Relaxed structures: amorphous Ge23Se48Te29

A learned potential made each cell by melting and quenching, and DFT then relaxed it at 0 K.

A cell of the glass, with its volume free (Ge23Se48Te29), relaxed in r2SCAN+rVV10:
100
Lattice="14.9741 0 0 0 14.9741 0 0 0 14.9741" pbc="T T T"
Se 7.189 5.425 0.123
Se 4.474 7.946 0.176
Ge 12.817 4.899 0.371
Te 9.118 0.007 0.534
Te 4.587 12.114 0.575
Se 14.332 6.637 0.802
Ge 0.631 14.175 0.849
Se 2.401 0.827 0.91
Ge 6.539 3.372 1.189
Ge 14.105 2.356 1.294
Se 8.612 11.192 1.272
Ge 10.957 11.567 1.35
Ge 2.344 11.044 1.419
Se 13.534 0.104 1.512
Se 12.037 9.439 1.45
Se 12.388 3.591 2.346
Te 1.46 2.641 2.427
Se 0.745 12.456 2.45
Se 8.425 2.889 2.593
Se 4.928 3.688 2.93
Se 5.036 12.766 3.024
Se 2.804 9.542 3.202
Se 11.673 12.901 3.217
Se 6.621 9.06 3.465
Se 11.982 6.68 3.669
Ge 12.08 9.054 3.774
Ge 4.82 10.582 3.907
Ge 6.724 2.866 4.259
Se 14.106 10.066 4.403
Se 8.123 12.788 4.775
Se 10.093 9.664 4.908
Se 6.07 0.687 4.956
Se 0.275 5.161 5.005
Ge 10.37 12.022 4.977
Te 2.351 13.857 5.204
Se 13.943 1.535 5.277
Se 4.432 6.685 5.512
Se 9.895 1.464 5.571
Ge 13.107 5.984 5.63
Ge 5.998 8.478 5.674
Ge 8.143 14.86 5.899
Se 7.391 4.163 6.112
Te 14.781 14.245 6.183
Se 4.911 10.508 6.284
Se 11.671 4.308 6.523
Se 1.722 8.414 6.465
Ge 14.484 9.264 6.582
Te 3.379 3.162 6.726
Ge 5.271 4.937 6.853
Se 7.841 7.949 7.039
Ge 1.297 4.73 7.129
Te 11.621 12.628 7.146
Ge 13.218 2.637 7.245
Se 12.93 7.625 7.337
Te 4.059 14.408 7.349
Ge 9.862 1.528 7.995
Se 14.467 11.199 8.001
Se 8.241 14.766 8.278
Te 1.719 6.915 8.481
Se 14.919 3.468 8.656
Te 10.268 10.663 8.677
Se 12.092 1.178 8.779
Ge 6.659 7.558 9.071
Se 8.857 3.413 9.154
Se 5.737 5.364 9.163
Te 2.748 12.871 9.218
Se 4.767 8.906 9.487
Te 0.904 10.147 9.886
Se 6.63 12.031 10.011
Te 0.764 14.674 9.982
Te 13.579 8.688 10.495
Te 8.695 8.093 10.632
Te 5.29 14.021 10.931
Se 5.024 2.045 10.992
Te 10.329 4.15 11.066
Te 10.446 11.835 11.098
Ge 5.652 10.271 11.236
Te 3.062 3.654 11.497
Se 7.591 14.846 11.902
Se 2.616 7.352 12.057
Te 12.77 10.71 12.308
Te 1.557 0.491 12.46
Se 3.805 11.09 12.539
Ge 6.849 2.066 12.667
Te 6.366 5.204 12.727
Te 7.264 8.96 12.79
Te 14.267 7.269 13.246
Te 9.528 2.718 13.35
Te 11.569 7.999 13.28
Te 11.014 0.195 13.567
Ge 4.032 6.159 13.608
Ge 3.018 9.08 13.633
Se 0.795 13.272 13.649
Se 13.894 3.185 14.052
Te 2.613 4.045 14.185
Se 10.825 5.617 14.291
Te 7.936 12.798 14.307
Se 12.063 12.59 14.496
Se 5.722 1.67 14.766
Se 1.075 9.839 14.762

A cell of the glass, with its volume free (Ge23Se48Te29), relaxed in r2SCAN+rVV10:
100
Lattice="14.7602 0 0 0 14.7602 0 0 0 14.7602" pbc="T T T"
Te 0.805 6.873 0.318
Se 2.723 1.089 0.81
Se 9.317 13.681 0.768
Ge 7.963 3.866 0.935
Ge 6.401 7.137 1.134
Se 12.223 9.004 1.231
Se 5.694 3.275 1.34
Se 12.487 4.377 1.265
Te 11.027 11.47 1.301
Te 2.832 9.137 1.443
Se 8.617 6.131 1.538
Se 9.565 2.307 1.663
Se 12.696 0.476 1.809
Te 3.526 11.843 2.162
Se 6.515 14.532 2.369
Ge 13.241 2.632 2.661
Te 13.522 6.187 2.76
Se 0.797 3.068 3.06
Te 14.654 12.571 3.134
Ge 8.279 1.147 3.302
Se 5.839 7.419 3.385
Te 7.869 10.737 3.409
Se 4.611 0.523 3.611
Ge 5.345 2.801 3.67
Se 9.465 8.801 3.677
Ge 11.873 0.211 4.022
Ge 8.135 6.677 4.092
Se 9.642 14.243 4.323
Te 1.255 0.951 4.391
Te 3.69 4.499 4.711
Se 12.203 2.447 4.8
Se 7.403 2.763 4.828
Te 1.402 7.286 4.911
Te 1.501 11.146 4.89
Se 12.937 13.087 5.016
Te 13.67 8.544 5.105
Te 11.948 6.369 5.176
Se 6.134 10.195 5.197
Se 6.353 13.915 6.203
Se 5.341 5.476 6.347
Te 2.961 13.158 6.259
Se 0.724 3.804 6.719
Ge 0.232 1.473 6.83
Te 2.955 8.787 6.798
Ge 6.595 11.714 6.953
Te 9.722 3.877 7.139
Se 8.946 7.854 7.165
Se 4.05 2.01 7.316
Te 8.1 0.454 7.865
Se 12.864 1.044 7.971
Se 8.687 11.508 8.027
Ge 4.572 4.149 8.22
Te 13.713 10.379 8.179
Te 1.303 14.241 8.179
Ge 9.395 5.974 8.549
Se 14.457 6.867 8.636
Ge 1.021 8.833 8.59
Ge 5.842 1.399 8.744
Te 4.721 10.874 8.651
Te 12.135 3.331 8.838
Ge 0.898 4.821 8.849
Ge 8.305 9.359 8.917
Se 3.077 5.414 9.55
Se 6.064 8.878 9.606
Se 11.464 6.394 9.671
Se 6.257 3.498 9.784
Se 5.183 14.304 10.084
Se 14.587 3.434 10.435
Te 13.805 12.17 10.376
Se 7.959 6.181 10.483
Te 8.863 1.478 10.585
Se 1.989 9.324 10.714
Se 9.714 9.602 10.833
Ge 9.937 7.292 11.251
Ge 6.967 -0.001 11.579
Ge 14.745 10.213 11.739
Se 7.791 12.582 12.047
Se 11.111 0 12.073
Se 13.234 8.422 12.144
Se 2.4 14.732 12.176
Te 3.99 11.243 12.543
Te 0.206 5.261 12.55
Se 4.038 7.251 12.671
Se 2.216 3.79 13.046
Te 10.482 4.223 13.043
Se 7.989 3.93 13.306
Ge 9.715 13.211 13.293
Te 13.267 13.811 13.302
Se 6.059 1.268 13.397
Se 10.59 6.734 13.457
Se 11.068 11.227 13.516
Ge 1.415 1.615 13.616
Se 13.821 1.603 13.564
Ge 4.057 0.074 13.885
Ge 4.341 9.129 14.02
Se 0.476 10.817 13.981
Ge 13.939 8.84 14.423
Te 4.674 5.616 14.59
Se 6.668 9.143 14.64
Te 5.176 12.528 14.718

A cell of the glass, with its volume free (Ge23Se48Te29), relaxed in r2SCAN+rVV10:
100
Lattice="14.7611 0 0 0 14.7611 0 0 0 14.7611" pbc="T T T"
Ge 8.729 0.649 0.055
Se 11.57 5.16 0.284
Se 4.34 10.658 0.321
Se 7.351 5.535 0.388
Te 6.889 10.167 0.454
Te 2.671 1.931 0.688
Se 0.297 5.711 0.718
Se 9.886 8.627 0.778
Te 14.584 1.46 1.071
Se 13.46 12.173 1.085
Se 9.705 2.486 1.209
Se 7.019 14.284 1.216
Se 1.105 9.463 1.268
Ge 11.474 13.441 1.346
Se 3.999 6.865 1.523
Ge 8.31 7.172 1.884
Ge 3.374 9.149 1.869
Se 2.225 12.894 1.948
Ge 13.087 5.947 1.994
Ge 8.077 4.042 2.114
Se 9.956 11.808 2.087
Ge 0.06 13.837 2.183
Ge 2.038 5.753 2.349
Te 3.407 0.202 2.779
Se 12.615 8.125 2.847
Ge 8.305 13.281 2.946
Te 11.986 0.722 2.953
Se 7.024 8.719 2.983
Se 2.56 3.6 3.055
Se 6.343 2.803 3.207
Ge 0.113 8.689 3.283
Se 9.314 5.592 3.384
Se 12.822 4.24 3.664
Se 4.004 9.68 4.119
Se 6.742 11.954 4.129
Se 1.346 6.935 4.322
Se 13.776 14.231 4.301
Se 0.021 10.627 4.615
Se 9.143 14.608 4.754
Se 5.91 6.203 5.08
Ge 6.246 3.89 5.358
Ge 2.227 10.495 5.475
Te 9.868 10.66 5.463
Se 12.883 5.402 5.732
Se 5.498 0.328 5.768
Ge 7.273 13.529 5.844
Se 8.453 3.38 6.068
Te 2.558 12.923 6.32
Se 9.61 6.903 6.389
Te 0.373 4.689 6.614
Te 11.688 2.307 6.712
Ge 7.27 6.947 6.886
Se 6.259 9.116 6.899
Te 12.114 9.967 6.888
Se 4.496 3.409 6.952
Se 2.165 8.899 7.294
Ge 8.157 10.456 7.419
Te 11.178 14.532 7.708
Ge 5.37 1.399 7.874
Te 14.173 2.404 7.974
Se 7.178 12.573 8.013
Ge 10.69 8.202 8.077
Ge 8.196 3.769 8.384
Te 0.738 12.455 8.378
Se 6.957 5.751 8.961
Se 7.375 1.641 9.12
Se 3.937 0.063 9.236
Te 12.302 6.59 9.309
Te 2.401 10.457 9.292
Se 9.058 9.434 9.392
Te 10.511 3.812 9.611
Se 14.139 8.364 9.765
Te 10.17 12.22 10.005
Se 2.672 5.943 10.101
Te 5.511 8.759 10.246
Te 10.647 0.27 10.409
Se 1.418 2.303 10.635
Te 13.381 0.992 11.008
Te 5.384 11.407 11.111
Ge 3.61 1.372 11.23
Se 5.095 3.275 11.327
Ge 1.499 4.482 11.548
Te 14.063 11.554 11.461
Se 14.032 5.193 11.989
Ge 14.433 7.577 11.999
Te 11.478 10.812 11.998
Te 9.269 4.458 12.057
Se 9.622 6.973 12.14
Ge 3.242 6.778 12.276
Se 7.803 1.226 12.715
Te 5.651 7.459 12.657
Se 1.721 8.518 12.771
Te 7.504 11.67 12.779
Te 14.05 13.918 12.926
Te 3.447 14.604 13.263
Te 5.974 2.848 13.594
Se 2.723 4.798 13.575
Se 13.029 8.554 13.72
Ge 11.058 7.214 14.027
Se 10.702 14.33 14.03

A cell of the glass, with its volume free (Ge23Se48Te29), relaxed in r2SCAN+rVV10:
100
Lattice="14.9504 0 0 0 14.9504 0 0 0 14.9504" pbc="T T T"
Te 12.672 2.249 0.129
Se 0.427 14.208 0.498
Ge 9.984 7.743 0.552
Te 9.207 12.761 0.684
Se 8.595 2.113 0.878
Te 5.115 12.519 0.852
Ge 6.506 7.754 1.035
Ge 3.205 8.948 1.007
Se 5.271 4.419 1.233
Se 11.61 6.234 1.431
Se 1.986 6.964 1.479
Se 13.926 9.308 1.914
Se 7.33 9.841 1.906
Ge 6.699 2.695 2.13
Se 5.166 0.914 2.414
Te 7.186 13.55 2.437
Te 9.639 5.023 2.721
Te 9.373 8.729 2.885
Te 5.559 6.305 2.978
Ge 0.343 7.695 3
Te 3.42 12.055 2.99
Te 3.141 2.481 3.078
Se 3.985 9.523 3.173
Te 11.034 11.941 3.214
Se 14.472 5.445 3.35
Ge 12.965 10.399 3.827
Se 9.919 0.199 3.861
Te 2.081 0.155 4.053
Se 7.379 3.547 4.275
Te 11.574 4.232 4.638
Se 14.324 12.096 4.811
Se 1.22 8.574 5.02
Ge 8.713 1.768 5.178
Se 12.176 8.66 5.229
Ge 0.122 5.021 5.605
Te 8.736 11.407 5.741
Se 3.936 0.005 5.828
Te 14.275 2.579 5.888
Se 2.447 5.187 5.944
Ge 9.505 13.903 5.927
Se 10.162 3.154 6.437
Te 6.178 6.707 6.383
Ge 14.22 8.278 6.359
Te 8.821 7.352 6.532
Se 2.872 11.23 6.628
Se 7.678 0.307 6.727
Ge 0.498 11.476 6.82
Se 6.586 11.783 7.09
Se 13.834 6.155 7.267
Te 11.748 14.197 7.297
Ge 2.933 13.5 7.376
Te 0.435 13.764 8.032
Ge 2.356 4.295 8.137
Se 14.504 9.77 8.161
Te 0.693 2.293 8.306
Se 4.521 3.354 8.304
Ge 9.346 5.895 8.644
Se 5.37 7.219 8.76
Se 11.35 4.631 9.046
Se 7.877 4.102 9.072
Se 4.35 14.022 9.178
Ge 5.735 5.007 9.519
Te 7.426 11.367 9.516
Te 10.837 0.123 9.692
Se 1.979 6.072 9.696
Se 9.651 7.571 10.325
Se 6.601 1.3 10.745
Te 5.222 10.304 10.787
Se 1.468 11.501 10.756
Ge 3.676 12.427 10.802
Ge 11.446 6.134 10.886
Te 12.702 11.674 10.915
Se 10.446 12.822 10.898
Se 13.469 7.393 10.967
Se 13.986 3.526 11.235
Ge 0.145 5.632 11.158
Se 2.725 2.303 11.302
Se 0.1 14.883 11.627
Ge 4.999 2.619 11.943
Se 5.354 4.968 11.856
Se 8.319 2.015 12.178
Te 1.989 9.566 12.315
Ge 2.196 0.416 12.621
Te 8.105 10.02 12.734
Se 10.747 4.987 12.834
Se 3.883 13.69 12.798
Se 1.356 5.853 13.174
Ge 12.899 4.11 13.304
Se 13.448 11.771 13.346
Te 7.562 12.931 13.376
Ge 13.924 14.098 13.544
Se 11.813 0.264 13.755
Te 10.601 9.662 13.836
Ge 7.361 0.849 14.092
Se 5.108 1.937 14.196
Se 4.831 8.187 14.38
Te 14.197 5.938 14.627
Se 8.105 6.481 14.761
Te 2.019 10.952 14.829
Se 1.789 1.077 14.87

A cell of the glass, with its volume free (Ge23Se48Te29), relaxed in r2SCAN+rVV10:
100
Lattice="14.7753 0 0 0 14.7753 0 0 0 14.7753" pbc="T T T"
Ge 11.294 12.658 0.027
Se 11.395 1.984 0.269
Ge 14.104 11.5 0.34
Te 6.794 11.73 0.487
Te 1.098 6.633 0.673
Te 2.178 13.987 0.666
Ge 7.973 7.517 1.022
Te 2.884 8.675 1.518
Te 8.496 14.473 1.481
Ge 14.679 2.851 1.835
Se 2.274 3.026 2.03
Te 9.765 2.105 2.212
Se 10.539 13.112 2.224
Se 4.229 14.271 2.175
Te 9.74 6.171 2.323
Te 4.451 6.65 2.586
Te 5.076 11.889 2.639
Ge 0.515 13.964 2.645
Se 13.624 0.912 2.726
Se 14.291 11.784 2.704
Se 13.339 4.517 2.863
Te 6.777 8.87 2.946
Se 9.089 10.158 3.067
Se 12.676 8.418 3.634
Ge 10.307 8.258 3.759
Se 7.033 2.73 4.252
Se 1.031 7.02 4.395
Se 1.869 14.291 4.598
Te 4.483 2.558 4.686
Ge 14.53 5.057 4.856
Se 4.392 6.703 5.199
Se 12.701 13.655 5.226
Te 6.948 6.716 5.512
Se 9.307 13.638 5.556
Se 2.46 10.065 5.676
Se 1.313 3.502 5.784
Se 5.566 13.745 5.815
Se 10.243 2.792 5.866
Ge 12.455 7.7 5.886
Se 10.104 7.91 6.136
Ge 0.017 14.43 6.05
Se 7.312 10.398 6.344
Ge 7.93 3.142 6.402
Se 12.842 5.436 6.445
Ge 1.111 8.248 6.453
Ge 7.472 12.746 6.843
Ge 9.773 0.735 6.971
Te 14.397 2.106 7.135
Se 13.798 9.145 7.21
Te 4.422 2.456 7.378
Se 7.186 5.115 7.487
Ge 12.438 13.079 7.538
Te 4.021 14.433 7.712
Te 11.046 10.942 7.769
Te 3.322 10.955 7.892
Se 7.756 1.407 8.034
Te 5.78 9.651 8.228
Te 0.189 12.966 8.179
Se 2.057 7.132 8.3
Se 11.605 0.344 8.47
Se 7.761 13.119 9.197
Ge 1.433 1.354 9.348
Ge 9.459 11.446 9.73
Se 10.344 3.869 9.771
Se 1.715 3.762 10.132
Ge 0.458 7.536 10.057
Se 8.623 9.301 10.109
Te 13.403 5.716 10.323
Te 11.299 7.667 10.422
Se 5.503 3.027 10.498
Se 14.282 9.672 10.639
Te 3.05 13.492 10.766
Se 7.532 6.18 10.935
Te 10.433 1.758 11.248
Ge 9.845 5.689 11.235
Se 10.986 12.451 11.242
Te 14.413 0.75 11.289
Te 6.019 10.965 11.428
Ge 3.42 3.201 11.649
Se 0.751 13.274 11.81
Te 6.531 1.154 11.865
Se 1.897 7.358 11.957
Se 5.092 8.72 12.209
Ge 7.063 7.52 12.833
Ge 0.294 8.881 12.785
Se 2.986 1.3 13.054
Te 9.521 13.558 13.115
Te 4.899 12.598 13.335
Ge 9.833 2.893 13.491
Se 3.523 4.754 13.475
Se 10.405 5.192 13.474
Se 8.796 8.746 13.9
Se 1.319 10.644 14.068
Te 7.324 2.337 14.194
Se 13.437 13.615 14.225
Se 14.537 3.265 14.264
Ge 2.151 3.068 14.418
Se 13.816 7.724 14.524
Se 6.462 6.089 14.679
Se 12.041 10.361 14.74

A cell of the glass, with its volume free (Ge23Se48Te29), relaxed in r2SCAN+rVV10:
100
Lattice="14.8314 0 0 0 14.8314 0 0 0 14.8314" pbc="T T T"
Te 2.885 0.165 0.459
Se 12.717 8.915 0.601
Se 9.801 2.532 1.017
Ge 4.134 3.738 1.026
Te 13.969 11.079 1.201
Se 6.117 2.461 1.329
Te 9.042 9.783 1.342
Ge 11.497 4.186 1.429
Te 6.207 9.709 1.43
Se 11.106 12.811 1.446
Te 1.804 10.252 1.471
Te 12.383 0.271 1.701
Te 1.94 2.486 1.655
Te 14.706 5.424 1.829
Se 4.322 6.026 1.803
Se 10.31 6.261 1.789
Te 4.247 13.742 2.497
Te 14.711 14.161 2.831
Ge 5.761 0.932 3.102
Ge 9.11 2.161 3.274
Te 13.197 3.496 3.267
Se 7.976 0.095 3.388
Ge 10.719 7.056 3.953
Te 5.485 10.096 3.999
Se 12.273 8.878 4.207
Se 8.062 4.042 4.312
Se 8.739 8.331 4.415
Se 0.528 6.272 4.509
Se 10.994 1.948 4.753
Te 5.174 7.405 4.789
Te 1.236 9.095 4.755
Te 2.057 11.888 4.88
Te 2.561 4.849 5.094
Se 5.105 2.008 5.16
Se 10.099 12.053 5.239
Te 1.015 2.583 5.327
Se 13.846 14.57 5.252
Ge 10.41 9.725 5.416
Ge 9.946 3.884 5.769
Se 11.408 5.734 5.801
Te 3.312 0.496 6.185
Ge 0.281 12.933 6.461
Se 3.869 8.038 6.839
Se 4.77 13.228 6.831
Ge 0.358 9.616 7.153
Se 13.521 11.296 7.164
Se 8.383 14.56 7.31
Se 14.316 3.263 7.354
Ge 9.087 12.328 7.387
Se 7.285 10.763 7.586
Se 10.781 9.096 7.681
Se 9.021 3.261 7.844
Se 7.492 6.947 7.839
Se 2.344 10.327 8.302
Ge 6.231 14.329 8.333
Se 14.246 7.832 8.395
Se 1.158 14.006 8.37
Ge 8.563 8.946 8.47
Se 5.664 1.79 8.679
Ge 5.368 7.661 8.671
Te 0.954 4.615 8.868
Te 12.384 0.743 9.044
Se 10.435 12.067 9.341
Se 11.338 6.214 9.468
Ge 10.297 4.079 9.667
Ge 14.39 13.077 10.033
Se 4.468 5.999 10.133
Te 2.414 2.696 10.213
Se 5.232 9.539 10.234
Ge 10.469 14.28 10.275
Se 6.483 13.067 10.352
Se 12.163 2.804 10.486
Ge 14.297 8.845 10.566
Te 1.319 10.742 10.564
Se 8.769 1.009 10.751
Se 8.765 8.896 10.835
Te 5.715 2.015 11.214
Ge 9.787 6.774 11.153
Se 8.614 4.68 11.267
Se 12.445 10.072 11.46
Ge 4.864 7.75 11.706
Se 0.932 14.092 11.869
Te 4.794 14.19 11.877
Se 14.326 7.09 12.169
Se 11.459 13.869 12.539
Te 1.549 2.952 12.8
Te 14.32 1.107 12.936
Ge 9.903 1.23 13.005
Ge 12.53 8.367 13.115
Te 4.647 11.408 13.122
Se 6.651 7.352 13.276
Se 3.111 7.851 13.307
Se 10.539 7.09 13.368
Se 4.483 4.204 13.526
Se 9.167 10.758 13.791
Te 2.097 11.655 13.924
Ge 9.867 12.987 14.222
Se 8.21 14.597 14.214
Te 13.198 4.335 14.297
Ge 4.716 6.432 14.342
